Relaxed structures: P4/mmm TiAl(001) on Ia-3 Sc2O3(110)

9 cells of TiAl(001) on 1 of Sc2O3(110), with [100] along [1-1-1]; the film is strained by +1.2% and −4.5% in the plane and +1.7% along its normal. The learned potential PET-MAD placed the film on the substrate, for up to three pairs of terminations. DFT then relaxed up to 6 Å on each side of the interface, with the rest of the substrate held and the rest of the film rigid, and the same atoms of each slab alone.

The strained slab of P4/mmm TiAl(001) alone (27 Al and 27 Ti atoms), relaxed in r2SCAN+rVV10:
54
Lattice="8.5228 0 0 -2.8409 8.0354 0 0 0 24" pbc="T T F"
Ti 2.245 0.129 6.896
Ti 5.087 0.13 6.896
Ti 7.927 0.129 6.896
Ti -0.595 2.808 6.895
Ti 2.246 2.808 6.896
Ti 5.087 2.808 6.896
Ti -0.596 5.486 6.896
Ti 2.246 5.486 6.895
Ti 5.086 5.486 6.896
Al 0.825 1.469 8.881
Al 3.666 1.469 8.881
Al 6.507 1.469 8.881
Al 0.825 4.147 8.881
Al 3.666 4.147 8.882
Al 6.507 4.147 8.882
Al -2.016 6.826 8.881
Al 0.825 6.825 8.881
Al 3.666 6.826 8.881
Ti 2.246 0.129 10.975
Ti 5.087 0.129 10.975
Ti 7.928 0.129 10.975
Ti -0.595 2.808 10.975
Ti 2.245 2.808 10.975
Ti 5.087 2.808 10.975
Ti -0.595 5.486 10.975
Ti 2.246 5.486 10.975
Ti 5.087 5.486 10.975
Al 0.825 1.469 13.004
Al 3.666 1.469 13.004
Al 6.507 1.469 13.004
Al 0.825 4.147 13.004
Al 3.666 4.147 13.004
Al 6.507 4.147 13.004
Al -2.015 6.825 13.004
Al 0.825 6.825 13.004
Al 3.666 6.825 13.004
Ti 2.244 0.13 15.073
Ti 5.085 0.13 15.073
Ti 7.926 0.13 15.073
Ti -0.597 2.808 15.073
Ti 2.244 2.808 15.073
Ti 5.085 2.808 15.073
Ti -0.597 5.487 15.073
Ti 2.244 5.487 15.073
Ti 5.085 5.487 15.073
Al 0.825 1.467 17.047
Al 3.666 1.467 17.047
Al 6.507 1.467 17.047
Al 0.825 4.146 17.047
Al 3.666 4.146 17.047
Al 6.507 4.146 17.047
Al -2.016 6.824 17.047
Al 0.825 6.824 17.047
Al 3.666 6.824 17.047

The interface (27 Al, 72 O, 48 Sc and 27 Ti atoms), relaxed in r2SCAN+rVV10:
174
Lattice="8.5228 0 0 -2.8409 8.0354 0 0 0 44.8" pbc="T T F"
O 0.885 1.275 6.579
O 0.315 6.831 6.573
O 5.252 0.991 6.663
Sc 4.626 2.942 6.695
O 3.568 4.7 6.736
Sc 7.327 1.28 6.88
O 6.525 3.292 6.892
Sc 1.642 5.369 6.856
O 4.826 7.355 6.935
Sc -1.615 7.319 7.024
Sc 4.08 0.155 8.077
O 0.819 4.048 8.059
O 3.53 2.274 8.218
Sc 4.32 6.022 8.318
Sc 1.431 2.044 8.382
O 6.374 5.714 8.367
O 2.201 6.366 8.485
O 2.016 0.049 8.738
O -0.637 1.825 8.747
Sc -1.215 3.912 8.678
Sc 1.647 4.875 9.949
O 4.854 0.717 9.979
O 4.861 7.302 9.996
O 3.778 4.79 10.066
Sc 4.061 2.735 10.192
O 6.09 3.157 10.25
Sc -1.639 6.75 10.167
O 1.902 2.85 10.325
O -0.4 5.02 10.325
Sc 6.887 1.134 10.417
O 1.902 5.987 11.635
Sc 4.059 6.17 11.635
O -0.671 7.935 11.562
O -0.413 2.155 11.81
Sc 4.261 0 11.884
Sc -1.421 4.018 11.884
O 6.095 5.88 11.957
Sc 1.623 1.865 12.132
O 3.78 2.048 12.132
O 6.353 0.101 12.206
Sc -1.218 6.888 13.375
O 6.095 3.023 13.46
O -0.413 4.885 13.533
O 3.78 5.217 13.465
Sc 7.305 1.291 13.623
Sc 1.623 5.309 13.623
O 1.902 3.248 13.713
O 0.818 0.727 13.787
O 0.818 7.311 13.782
Sc 4.059 3.157 13.872
O 3.659 8.032 15.041
Sc 6.9 4.161 15.115
O -2.17 6.255 15.115
O 3.512 1.679 15.289
Sc 1.421 2.009 15.363
O -0.671 2.338 15.437
Sc 4.261 6.027 15.363
O 2.17 5.798 15.611
Sc 1.623 7.892 15.611
O 4.864 4.021 15.685
Sc 7.305 0.861 16.854
O 2.023 3.291 16.939
O -0.818 4.742 16.944
O 0.939 0.77 17.013
Sc 4.059 2.727 17.103
Sc -1.623 6.744 17.103
O 0.413 7.168 17.193
O 5.269 0.995 17.266
O 4.743 6.836 17.261
Sc 1.218 5.165 17.351
O 5.01 3.917 18.52
O 7.584 1.969 18.594
Sc 1.218 2.152 18.594
Sc 4.261 0 18.842
Sc -1.421 4.018 18.842
O 2.428 6.173 18.769
O 3.254 1.862 18.916
Sc 4.464 5.883 19.091
O -1.902 6.066 19.091
O 0.671 4.119 19.165
Sc 4.464 2.87 20.334
O 0.939 1.2 20.424
O 0.413 7.04 20.419
O 5.269 0.867 20.492
Sc 7.305 1.291 20.582
Sc 1.623 5.309 20.582
O 6.5 3.294 20.741
O 3.659 4.745 20.746
O 4.743 7.266 20.672
Sc -1.623 7.174 20.831
O 3.497 2.201 22.024
O 0.788 4.019 21.973
Sc 4.068 0.138 22.055
Sc 1.404 2.013 22.294
O 6.337 5.735 22.259
Sc 4.256 6.043 22.305
O 2.158 6.346 22.377
Sc -1.224 3.9 22.527
O 7.856 1.76 22.589
O 2.023 0 22.723
O 4.95 0.674 23.827
O 3.764 4.766 23.842
Sc 1.617 4.861 23.793
Sc 4.096 2.741 23.979
O 4.868 7.311 23.986
O 1.902 2.843 24.12
O 6.127 3.143 24.062
Sc -1.65 6.802 24.137
O -0.444 5.109 24.198
Sc 6.892 1.156 24.385
Sc 3.953 6.105 25.462
O 1.933 5.806 25.596
Sc 1.293 7.864 25.605
Sc -1.411 4.034 25.656
O -0.795 7.904 25.738
O 3.912 1.993 25.826
O -0.526 2.124 25.846
Sc 1.595 1.904 25.881
O 5.82 5.566 26.073
O 3.401 7.963 26.369
Ti 4.425 2.322 27.645
Ti 1.978 5.168 27.62
Ti 5.087 5.078 27.946
Ti 4.908 7.785 27.91
Ti -0.625 7.855 27.945
Ti -0.688 2.461 27.986
Ti 2.24 7.766 28.196
Ti -0.656 5.114 28.327
Ti 1.965 2.527 28.495
Al 3.577 6.422 30.046
Al 0.601 1.041 30.122
Al 3.575 1.103 30.087
Al 6.382 1.104 30.05
Al 6.317 3.741 30.068
Al 3.595 3.794 30.084
Al -2.173 6.47 30.059
Al 0.763 6.466 30.094
Al 0.625 3.814 30.218
Ti 2.106 2.439 32.096
Ti -0.727 5.137 32.117
Ti 2.129 7.789 32.103
Ti -0.789 2.417 32.162
Ti 4.964 2.43 32.212
Ti 2.136 5.125 32.21
Ti 4.94 5.104 32.152
Ti -0.742 7.795 32.156
Ti 4.974 7.768 32.172
Al 0.689 1.093 34.188
Al 3.53 1.093 34.188
Al 6.371 1.093 34.188
Al 0.689 3.772 34.188
Al 3.53 3.772 34.188
Al 6.371 3.772 34.188
Al -2.152 6.45 34.188
Al 0.689 6.45 34.188
Al 3.53 6.45 34.188
Ti -0.733 2.433 36.257
Ti 2.108 2.433 36.257
Ti 4.949 2.433 36.257
Ti -0.733 5.111 36.257
Ti 2.108 5.111 36.257
Ti 4.949 5.111 36.257
Ti -0.733 7.79 36.257
Ti 2.108 7.79 36.257
Ti 4.949 7.79 36.257
Al 0.689 1.092 38.231
Al 3.53 1.092 38.231
Al 6.371 1.092 38.231
Al 0.689 3.77 38.231
Al 3.53 3.77 38.231
Al 6.371 3.77 38.231
Al -2.152 6.449 38.231
Al 0.689 6.449 38.231
Al 3.53 6.449 38.231

The interface (27 Al, 72 O, 48 Sc and 27 Ti atoms), relaxed in r2SCAN+rVV10:
174
Lattice="8.5228 0 0 -2.8409 8.0354 0 0 0 44.8" pbc="T T F"
O 7.678 1.97 6.631
O 5.066 3.939 6.55
O 3.161 1.71 6.783
Sc 1.154 2.233 6.804
O 2.603 6.439 6.765
Sc 7.046 3.997 6.973
Sc 1.405 8.003 6.986
O 0.702 4.106 7.112
Sc 4.493 5.791 7.139
O -1.932 6.009 7.133
Sc 4.391 2.844 8.143
O 5.226 0.878 8.437
O 0.416 7.025 8.379
O 0.933 1.186 8.459
Sc 7.297 1.265 8.536
Sc 1.641 5.304 8.454
O 6.461 3.25 8.74
O 3.645 4.728 8.682
O 4.749 7.262 8.697
Sc -1.66 7.117 8.786
O 0.826 4.019 9.943
O 3.503 2.229 10.017
Sc 4.036 0.143 10.08
O 6.346 5.679 10.227
Sc 1.421 2.01 10.318
Sc 4.25 6.023 10.302
O 2.167 6.352 10.342
O 7.85 1.783 10.542
Sc -1.213 3.865 10.541
O -0.802 8.019 10.612
Sc 1.623 4.879 11.764
O 4.864 7.308 11.849
O 4.864 0.724 11.854
O 3.78 4.787 11.922
Sc 4.059 2.727 12.012
Sc -1.623 6.744 12.012
O 6.095 3.15 12.102
O 1.902 2.818 12.171
O -0.413 5.013 12.176
Sc 6.9 1.148 12.261
O -0.671 7.935 13.43
O 1.902 5.987 13.504
Sc 4.059 6.17 13.504
O -0.413 2.155 13.678
Sc 4.261 0 13.752
Sc -1.421 4.018 13.752
O 6.095 5.88 13.826
Sc 1.623 1.865 14.001
O 3.78 2.048 14.001
O 6.353 0.101 14.074
Sc -1.218 6.888 15.244
O 6.095 3.023 15.328
O 3.78 5.217 15.333
O -0.413 4.885 15.402
Sc 7.305 1.291 15.492
Sc 1.623 5.309 15.492
O 1.902 3.248 15.582
O 0.818 0.727 15.656
Sc 4.059 3.157 15.74
O 0.818 7.311 15.65
O 3.659 8.032 16.91
Sc 6.9 4.161 16.983
O -2.17 6.255 16.983
O 3.512 1.679 17.158
Sc 1.421 2.009 17.232
Sc 4.261 6.027 17.232
O -0.671 2.338 17.305
O 2.17 5.798 17.48
Sc 1.623 7.892 17.48
O 4.864 4.021 17.554
Sc 7.305 0.861 18.723
O 2.023 3.291 18.808
O -0.818 4.742 18.813
O 0.939 0.77 18.881
Sc 4.059 2.727 18.971
Sc -1.623 6.744 18.971
O 5.269 0.995 19.135
O 4.743 6.836 19.13
O 0.413 7.168 19.061
Sc 1.218 5.165 19.22
O 5.01 3.917 20.389
O 7.584 1.969 20.463
Sc 1.218 2.152 20.463
O 2.428 6.173 20.637
Sc 4.261 0 20.711
Sc -1.421 4.018 20.711
O 3.254 1.862 20.785
O 0.671 4.119 21.033
Sc 4.464 5.883 20.959
O -1.902 6.066 20.959
Sc 4.463 2.871 22.196
O 0.93 1.19 22.278
O 0.417 7.048 22.293
O 5.265 0.864 22.356
Sc 7.295 1.288 22.421
Sc 1.636 5.312 22.437
O 4.758 7.266 22.525
O 6.503 3.297 22.625
O 3.655 4.749 22.571
Sc -1.629 7.181 22.659
Sc 4.038 0.12 23.947
O 3.467 2.162 23.881
O 0.825 4.014 23.862
O 6.39 5.687 24.093
Sc 1.396 1.992 24.205
Sc 4.276 5.997 24.197
O 2.205 6.414 24.235
O 7.835 1.766 24.397
Sc -1.203 3.86 24.495
O -0.828 8.03 24.497
O 3.703 4.61 25.427
Sc 1.726 4.847 25.594
Sc 4.064 2.736 25.797
Sc -1.548 6.723 25.803
Sc 6.744 0.92 25.865
O 4.703 0.726 26.024
O 6.096 3.199 26.04
O 4.948 7.16 26.009
O 1.731 2.736 26.127
O -0.288 5.127 26.132
Al 1.162 2.385 27.895
Al 6.071 3.889 27.9
Al 4.531 0.576 27.978
Al 0.028 5.174 28.007
Al 5.034 6.935 27.974
Al 2.555 5.928 28.234
Al -0.877 7.853 28.27
Al 7.183 1.492 28.394
Al 3.592 3.313 28.437
Ti -1.702 5.947 29.95
Ti -0.67 3.355 30.035
Ti 1.79 4.195 30.121
Ti 4.378 5.085 30.121
Ti 0.836 6.873 30.132
Ti 3.404 7.71 30.09
Ti 0.283 0.598 30.23
Ti 2.779 1.508 30.164
Ti 5.345 2.376 30.176
Al 4.517 0.601 32.209
Al 7.046 1.504 32.205
Al 1.039 2.424 32.21
Al 3.572 3.3 32.206
Al 6.101 4.197 32.194
Al 0.073 5.089 32.197
Al 2.608 5.971 32.2
Al 5.148 6.841 32.203
Al -0.855 7.734 32.211
Ti 0.251 0.614 34.245
Ti 2.776 1.506 34.245
Ti 5.302 2.399 34.245
Ti -0.696 3.292 34.245
Ti 1.829 4.185 34.245
Ti 4.355 5.078 34.245
Ti -1.643 5.97 34.245
Ti 0.882 6.863 34.245
Ti 3.408 7.756 34.245
Al 4.512 0.615 36.292
Al 7.038 1.508 36.292
Al 1.04 2.401 36.292
Al 3.565 3.293 36.292
Al 6.091 4.186 36.292
Al 0.093 5.079 36.292
Al 2.619 5.972 36.292
Al 5.144 6.865 36.292
Al -0.854 7.758 36.292
Ti 0.248 0.61 38.25
Ti 2.773 1.503 38.25
Ti 5.298 2.396 38.25
Ti -0.699 3.289 38.25
Ti 1.826 4.181 38.25
Ti 4.351 5.074 38.25
Ti -1.646 5.967 38.25
Ti 0.879 6.86 38.25
Ti 3.405 7.753 38.25

The strained slab of P4/mmm TiAl(001) alone (27 Al and 27 Ti atoms), relaxed in r2SCAN+rVV10:
54
Lattice="8.5228 0 0 -2.8409 8.0354 0 0 0 24" pbc="T T F"
Al 4.52 0.65 6.969
Al 7.045 1.543 6.969
Al 1.048 2.436 6.969
Al 3.573 3.328 6.969
Al 6.098 4.222 6.969
Al 0.101 5.114 6.969
Al 2.626 6.007 6.969
Al 5.151 6.9 6.969
Al -0.846 7.793 6.969
Ti 0.258 0.651 8.918
Ti 2.784 1.542 8.918
Ti 5.309 2.436 8.918
Ti -0.689 3.33 8.918
Ti 1.837 4.221 8.918
Ti 4.362 5.115 8.918
Ti -1.636 6.008 8.918
Ti 0.89 6.899 8.918
Ti 3.415 7.793 8.918
Al 4.52 0.65 11.009
Al 7.045 1.544 11.009
Al 1.048 2.436 11.009
Al 3.573 3.329 11.009
Al 6.098 4.222 11.009
Al 0.101 5.115 11.009
Al 2.626 6.008 11.009
Al 5.151 6.901 11.009
Al -0.846 7.793 11.009
Ti 0.259 0.651 13.043
Ti 2.784 1.544 13.043
Ti 5.309 2.436 13.043
Ti -0.688 3.329 13.043
Ti 1.837 4.222 13.043
Ti 4.362 5.115 13.043
Ti -1.635 6.008 13.043
Ti 0.89 6.9 13.043
Ti 3.416 7.793 13.043
Al 4.52 0.652 15.089
Al 7.045 1.545 15.089
Al 1.048 2.438 15.089
Al 3.573 3.331 15.089
Al 6.098 4.223 15.089
Al 0.101 5.116 15.089
Al 2.626 6.009 15.089
Al 5.152 6.902 15.089
Al -0.846 7.795 15.089
Ti 0.256 0.647 17.047
Ti 2.781 1.54 17.047
Ti 5.306 2.433 17.047
Ti -0.691 3.326 17.047
Ti 1.834 4.219 17.047
Ti 4.359 5.112 17.047
Ti -1.638 6.004 17.047
Ti 0.887 6.897 17.047
Ti 3.412 7.79 17.047
